Relaxed point defects in PaZnGe2 (P4/mmm)

Each is one defect in a periodic cell, named by the atoms that it adds and removes. Nearby atoms may have rearranged, and its site needn't be the most stable one. Unless it was free, the lattice is the bulk crystal's, which may come from another functional.

One Pa vacancy (Ge24Pa11Zn12), relaxed in r2SCAN:
47
Lattice="4.363 -4.363 -8.0745 -8.726 4.363 -4.0373 4.363 8.726 4.0373" pbc="T T T"
Ge -2.293 0.003 -10.176
Ge -4.337 2.071 -10.173
Zn 2.4 -2.404 -8.065
Pa 0.027 -0.036 -8.062
Pa -0.001 4.365 -8.083
Zn -2.172 2.174 -8.042
Ge -2.181 0 -6.056
Ge -4.358 2.206 -6.079
Ge 0.026 2.177 -6.063
Ge 4.366 2.214 -6.07
Ge -2.162 4.386 -6.055
Ge 2.167 4.374 -6.054
Ge -0.008 6.662 -6.142
Ge -2.071 8.707 -6.138
Ge 2.202 -0.006 -6.045
Pa 0.001 0 -4.054
Zn -2.18 2.189 -4.091
Zn 2.187 2.184 -4.1
Zn 2.181 -2.181 -4.037
Pa 4.387 0.028 -4.042
Zn 6.731 2.374 -4.047
Pa -4.357 4.36 -4.041
Pa 0 4.363 -4.037
Pa 4.357 4.366 -4.033
Zn -6.731 6.352 -4.027
Zn -2.187 6.542 -3.975
Zn 2.18 6.537 -3.984
Pa -4.387 8.698 -4.033
Pa -0.001 8.726 -4.021
Ge -4.363 2.181 -2.019
Ge 4.363 2.181 -2.019
Ge 2.162 4.34 -2.02
Ge -2.167 4.352 -2.021
Ge -4.366 6.512 -2.005
Ge -0.026 6.549 -2.012
Ge 4.358 6.52 -1.995
Ge -2.202 8.732 -2.029
Ge 2.071 0.019 -1.936
Ge 0.008 2.064 -1.933
Pa 0.001 4.361 0.008
Zn -2.181 6.544 0
Zn 2.172 6.552 -0.032
Pa -0.027 8.762 -0.012
Zn -2.4 11.13 -0.01
Ge 2.181 4.363 2.019
Ge 4.337 6.655 2.098
Ge 2.293 8.723 2.101

One Zn vacancy (Ge24Pa12Zn11), relaxed in r2SCAN:
47
Lattice="4.363 -4.363 -8.0745 -8.726 4.363 -4.0373 4.363 8.726 4.0373" pbc="T T T"
Ge -0.026 -2.165 -10.099
Ge -2.187 0.033 -10.081
Ge -4.349 2.173 -10.081
Ge -2.177 4.353 -10.083
Zn 2.176 -2.182 -8.081
Pa -0.002 -0.004 -8.06
Zn 2.189 2.166 -8.072
Pa -0.003 4.363 -8.058
Zn -2.183 2.187 -8.043
Ge -2.185 0.01 -6.051
Ge 2.197 -0.034 -6.062
Ge 0 2.181 -6.056
Ge 4.398 2.168 -6.064
Ge 2.185 4.353 -6.061
Ge 0.026 6.566 -6.055
Ge -4.398 2.195 -6.048
Ge -2.197 4.397 -6.05
Pa 0.003 0 -4.054
Zn 2.183 2.176 -4.068
Pa 0.002 4.367 -4.052
Pa 4.365 4.362 -4.058
Pa 4.363 0 -4.037
Zn -2.189 2.197 -4.04
Zn 6.552 2.192 -4.041
Pa -4.372 4.377 -4.035
Zn -2.176 6.545 -4.03
Zn 2.181 6.544 -4.037
Pa -4.367 8.719 -4.034
Pa -0.002 8.727 -4.016
Zn -2.19 10.897 -4.034
Ge 2.177 0.01 -2.029
Ge 0.018 2.182 -2.034
Ge 4.349 2.19 -2.031
Ge 2.187 4.33 -2.031
Ge -2.181 4.363 -2.019
Ge 6.544 4.363 -2.019
Ge -4.381 6.544 -2.003
Ge 0.026 6.528 -2.013
Ge 4.337 6.523 -2.019
Ge -2.197 8.698 -2.013
Pa 0.004 0.007 -0.003
Pa 0.009 4.349 -0.002
Zn 2.184 6.549 0.001
Pa 0 8.726 0
Zn -2.184 10.903 -0.001
Ge 4.363 6.544 2.019
Ge 2.197 8.754 2.013

One Ge vacancy (Ge23Pa12Zn12), relaxed in r2SCAN:
47
Lattice="4.363 -4.363 -8.0745 -8.726 4.363 -4.0373 4.363 8.726 4.0373" pbc="T T T"
Ge -2.219 0.129 -10.097
Ge -2.225 4.215 -10.094
Zn 2.194 -2.182 -8.079
Pa 0 0 -8.075
Zn -2.194 2.182 -8.07
Pa 0.002 4.363 -8.093
Zn 2.177 2.177 -8.02
Ge 2.219 -0.129 -6.052
Ge -2.181 0.001 -6.057
Ge -4.359 2.18 -6.103
Ge -0.036 2.191 -6.07
Ge 4.36 2.194 -6.055
Ge -2.178 4.359 -6.061
Ge 2.181 4.363 -6.056
Ge 0.003 6.532 -6.057
Zn 2.175 2.177 -4.067
Zn -2.189 6.548 -4.089
Zn 2.186 6.548 -4.092
Zn 2.193 -2.179 -4.05
Pa -0.003 0.019 -4.035
Pa 4.361 0.04 -4.027
Zn -2.181 2.181 -4.037
Zn 6.544 2.181 -4.037
Pa -4.36 4.344 -4.039
Pa -0.001 4.354 -4.029
Pa 4.361 4.362 -4.019
Zn -6.556 6.542 -4.025
Pa -0.001 8.679 -4.026
Ge 2.181 0 -2.019
Ge -4.327 2.172 -2.004
Ge -0.004 2.183 -1.971
Ge 4.328 2.171 -2.009
Ge -2.182 4.362 -2.017
Ge 2.177 4.367 -2.012
Ge 6.588 4.511 -2.018
Ge -4.335 6.532 -2.028
Ge 0 6.544 -2.019
Ge 4.335 6.557 -2.01
Ge -2.177 8.722 -2.025
Ge -4.328 10.918 -2.029
Pa 0.001 4.41 -0.012
Pa 4.363 4.363 0
Pa 0.001 8.735 -0.009
Zn -2.175 10.912 0.03
Pa -4.361 13.049 -0.011
Zn 2.189 6.541 0.051
Ge 2.178 8.73 2.024
